Crystal record: CaZnOTe (P63mc)

CaZnOTe was built from SrZnOTe (P63mc; itself a constructed crystal) by replacing Sr by Ca.

PBEsol: plane-wave DFT (VASP), gave the structure
G0W0@PBEsol: many-body GW (VASP), at the PBEsol geometry
MACE-MPA-0: machine-learned potential, relaxed for itself

Computing times, on virtual CPUs of a shared Intel Xeon server
Method | k-points | One run
PBEsol (VASP) | 7×7×2 | 91 s on 1 CPU
r2SCAN (VASP) | 7×7×2 | 3.1 min on 2 CPUs
TM (VASP) | 7×7×2 | 3.8 min on 2 CPUs
DD-r2SCANH (VASP) | 4×4×1 | 95 s on 4 CPUs
HSE06 (VASP) | 5×5×2 | 8.9 min on 16 CPUs
G0W0@PBEsol (VASP) | 4×4×1 | 16 min on 16 CPUs
evGW0@PBEsol (VASP) | 4×4×1 | 12 min on 16 CPUs
MACE-MPA-0 | n/a | under 1 s on 1 CPU
One run is the wall time to compute the 8-atom cell from scratch, at fixed geometry with those k-points, plus any analysis of its bands, orbitals and charges, which differs between methods. One run of DD-r2SCANH (VASP) leaves out the run for its permittivity. Semilocal runs correct the energies, forces and stresses of HSE06 (VASP) for a coarse k-mesh, and a single run's time leaves them out.

The G0W0@PBEsol gap is rough, as its basis and k-mesh aren't fully converged. Spin-orbit coupling is left out of the properties listed below, though the crystal holds Te.

data_CaZnOTe
_symmetry_space_group_name_H-M 'P63mc'
_symmetry_Int_Tables_number 186
_cell_length_a 4.009
_cell_length_b 4.009
_cell_length_c 12.043
_cell_angle_alpha 90
_cell_angle_beta 90
_cell_angle_gamma 120
loop_
_atom_site_label
_atom_site_fract_x
_atom_site_fract_y
_atom_site_fract_z
O1 0 0 0.0387
Zn1 0 0 0.1971
Ca1 0.3333 0.6667 0.0023
Te1 0.3333 0.6667 0.2942

Ca has 3 O at 2.36 Å; Zn has 1 O at 1.91 and 3 Te at 2.59 Å.

Property | Method and value
Band gap (eV) | PBEsol gives 1.56, G0W0@PBEsol gives 2.62
Formation energy (eV/atom) | PBEsol gives −1.621, MACE-MPA-0 gives −1.685
Volume per atom (Å³) | PBEsol gives 20.95, MACE-MPA-0 gives 21.87
Mean static permittivity | PBEsol gives 13.5
Bulk modulus (GPa) | PBEsol gives 55, MACE-MPA-0 gives 49
Harmonic-mean electron mass (m_e) | PBEsol gives 0.227

In PBEsol the gap is direct; the valence edge is mainly Te p. The self-consistent evGW0@PBEsol in the program VASP gives a band gap of 2.80 eV.

At 0 K, PBEsol finds no imaginary vibration at the zone centre.